Relaxed structures from a DFT study of O on Te's site beside a vacancy of Te across the layer in free-standing monolayer 2H-MoTe2

They can include metastable forms and reference structures, such as a clean host or a free molecule. Learned potentials proposed many of the starting structures, and made any amorphous part.

A slab (Mo36OTe70, charge -1, net moment 1 μB), relaxed in rev-vdW-DF2:
107
Lattice="21.2289 0 0 -10.6145 18.3848 0 0 0 20" pbc="T T F"
Te 3.413 2.04 8.182
Te 7.028 2.048 8.204
Te 10.615 2.044 8.199
Te 14.201 2.048 8.204
Te 17.816 2.041 8.185
Te -1.714 4.933 8.233
Te 1.714 4.931 8.232
Te 5.277 5.086 8.19
Te 8.836 5.1 8.192
Te 12.394 5.1 8.193
Te 15.952 5.087 8.191
Te -3.515 8.115 8.2
Te 0 8.105 8.194
Te 3.515 8.115 8.199
Te 7.065 8.162 8.19
Te 10.615 8.171 8.185
Te 14.164 8.162 8.19
Te -5.307 11.232 8.19
Te -1.768 11.211 8.193
Te 1.767 11.211 8.193
Te 5.307 11.232 8.19
Te 8.846 11.251 8.182
Te 12.383 11.251 8.182
Te -7.103 14.347 8.19
Te -3.547 14.303 8.191
Te 0 14.295 8.193
Te 3.547 14.303 8.191
Te 7.103 14.347 8.19
Te 10.614 14.351 8.171
Te -5.343 17.387 8.191
Te -1.781 17.37 8.197
Te 1.781 17.37 8.197
Te 5.344 17.387 8.191
Te -8.924 17.512 8.192
Te 8.925 17.512 8.193
Mo 3.506 0.039 10.004
Mo 7.051 0 10.001
Mo 10.615 0 10.001
Mo 14.178 0 10.001
Mo 17.723 0.038 10.004
Mo 0.002 0.385 9.957
Mo -1.548 2.848 10.02
Mo 1.547 2.844 10.018
Mo 5.236 3.061 10.005
Mo 8.829 3.061 10.001
Mo 12.4 3.061 10.002
Mo 15.993 3.061 10.006
Mo 0 6.059 10.007
Mo 3.51 6.061 10.008
Mo 7.059 6.114 9.998
Mo 10.614 6.127 9.996
Mo 14.17 6.115 9.999
Mo 17.719 6.061 10.009
Mo -5.293 9.177 9.995
Mo -1.756 9.159 9.999
Mo 1.756 9.159 9.999
Mo 5.293 9.177 9.994
Mo 8.844 9.197 9.99
Mo 12.385 9.197 9.99
Mo 0 12.246 9.997
Mo -7.083 12.28 9.988
Mo -3.538 12.252 9.994
Mo 3.538 12.252 9.994
Mo 7.083 12.28 9.987
Mo 10.614 12.29 9.983
Mo -5.319 15.342 9.994
Mo -1.773 15.32 9.998
Mo 1.773 15.32 9.998
Mo 5.319 15.342 9.994
Mo -8.882 15.395 9.988
Mo 8.882 15.395 9.988
O -0.001 2.061 11.103
Te 7.034 2.047 11.801
Te 10.614 2.044 11.804
Te 14.195 2.047 11.802
Te 3.423 2.057 11.827
Te 17.805 2.056 11.829
Te -1.718 4.971 11.812
Te 1.718 4.969 11.81
Te 5.284 5.089 11.816
Te 8.837 5.104 11.805
Te 12.391 5.104 11.805
Te 15.945 5.09 11.817
Te -3.521 8.126 11.801
Te 0 8.113 11.809
Te 3.521 8.126 11.8
Te 7.069 8.168 11.798
Te 10.614 8.177 11.799
Te 14.16 8.169 11.798
Te -5.313 11.236 11.794
Te -1.77 11.215 11.8
Te 1.77 11.215 11.799
Te 5.313 11.235 11.793
Te 8.849 11.255 11.791
Te 12.38 11.255 11.791
Te -7.11 14.344 11.789
Te -3.551 14.301 11.8
Te 0 14.294 11.803
Te 3.551 14.301 11.8
Te 7.11 14.343 11.789
Te 10.614 14.345 11.796
Te -5.343 17.379 11.809
Te -1.781 17.367 11.804
Te 1.781 17.367 11.804
Te 5.343 17.379 11.809
Te -8.942 17.492 11.781
Te 8.942 17.492 11.781

A slab (Mo36OTe70, charge -2), relaxed in rev-vdW-DF2:
107
Lattice="21.2289 0 0 -10.6145 18.3848 0 0 0 20" pbc="T T F"
Te 17.65 1.922 8.101
Te 3.572 2.109 8.148
Te 1.842 5.105 8.15
Te 8.719 17.39 8.098
Te 7.103 2.05 8.182
Te 10.621 2.036 8.194
Te 14.148 2.02 8.2
Te 15.998 5.049 8.206
Te 5.35 5.132 8.217
Te 8.885 5.119 8.193
Te 12.425 5.101 8.192
Te -3.488 8.073 8.202
Te 0.019 8.106 8.19
Te 3.556 8.19 8.184
Te 7.106 8.199 8.192
Te 10.648 8.189 8.195
Te 14.193 8.154 8.203
Te -5.313 11.23 8.202
Te -1.781 11.193 8.202
Te 1.75 11.213 8.19
Te 5.303 11.243 8.192
Te 8.86 11.272 8.188
Te 12.39 11.276 8.199
Te -3.579 14.308 8.199
Te -0.037 14.277 8.19
Te 3.492 14.271 8.185
Te 7.052 14.307 8.196
Te -7.135 14.39 8.195
Te 10.602 14.393 8.199
Te 1.722 17.338 8.185
Te 5.211 17.309 8.178
Te -5.353 17.413 8.185
Te -1.796 17.359 8.188
Te -1.615 4.766 8.316
Te -9.066 17.669 8.311
Mo 7.07 0.008 9.997
Mo 3.571 0.153 9.997
Mo 20.653 0.259 9.999
O 0.253 2.188 10
Mo 19.397 2.436 10.001
Mo 15.955 2.991 10.002
Mo 1.91 3.146 10
Mo 5.36 3.061 9.998
Mo 8.866 3.069 9.998
Mo 12.39 3.058 10.001
Mo -3.454 6.017 10.003
Mo 0.149 6.081 10.002
Mo 10.66 6.138 9.999
Mo 14.204 6.093 10.001
Mo 3.562 6.175 10
Mo 7.136 6.163 9.998
Mo -1.749 9.133 10.001
Mo -5.26 9.162 10
Mo 1.773 9.183 10
Mo 5.322 9.208 9.998
Mo 8.876 9.227 9.997
Mo 12.415 9.21 9.998
Mo -0.014 12.237 9.999
Mo 3.515 12.245 9.999
Mo -7.08 12.313 9.996
Mo -3.546 12.252 9.997
Mo 7.075 12.265 9.997
Mo 10.609 12.318 9.995
Mo -1.793 15.318 9.997
Mo 1.731 15.299 9.999
Mo 5.249 15.29 9.999
Mo -8.9 15.45 9.995
Mo -5.348 15.367 9.995
Mo 8.798 15.386 9.997
Mo 3.483 18.35 10.001
Mo 6.964 18.32 10
Mo -0.022 18.371 9.999
Te -1.614 4.764 11.688
Te -9.064 17.667 11.683
Te 7.102 2.048 11.813
Te 10.619 2.035 11.805
Te 14.147 2.019 11.803
Te 3.573 2.107 11.849
Te 15.996 5.05 11.8
Te 5.351 5.131 11.78
Te 8.884 5.119 11.804
Te 12.423 5.102 11.809
Te -3.489 8.076 11.801
Te 0.02 8.108 11.812
Te 3.557 8.191 11.815
Te 7.107 8.2 11.803
Te 10.647 8.191 11.8
Te 14.191 8.157 11.796
Te -5.314 11.233 11.793
Te -1.783 11.196 11.796
Te 1.751 11.214 11.809
Te 5.304 11.244 11.804
Te 8.862 11.273 11.805
Te 12.389 11.278 11.792
Te -3.581 14.309 11.793
Te -0.039 14.278 11.806
Te 3.492 14.27 11.813
Te 7.054 14.306 11.799
Te -7.135 14.391 11.794
Te 10.603 14.393 11.792
Te 1.721 17.337 11.813
Te 5.211 17.307 11.822
Te -5.354 17.412 11.806
Te -1.798 17.358 11.807
Te 17.652 1.92 11.902
Te 1.844 5.104 11.852
Te 8.721 17.388 11.9
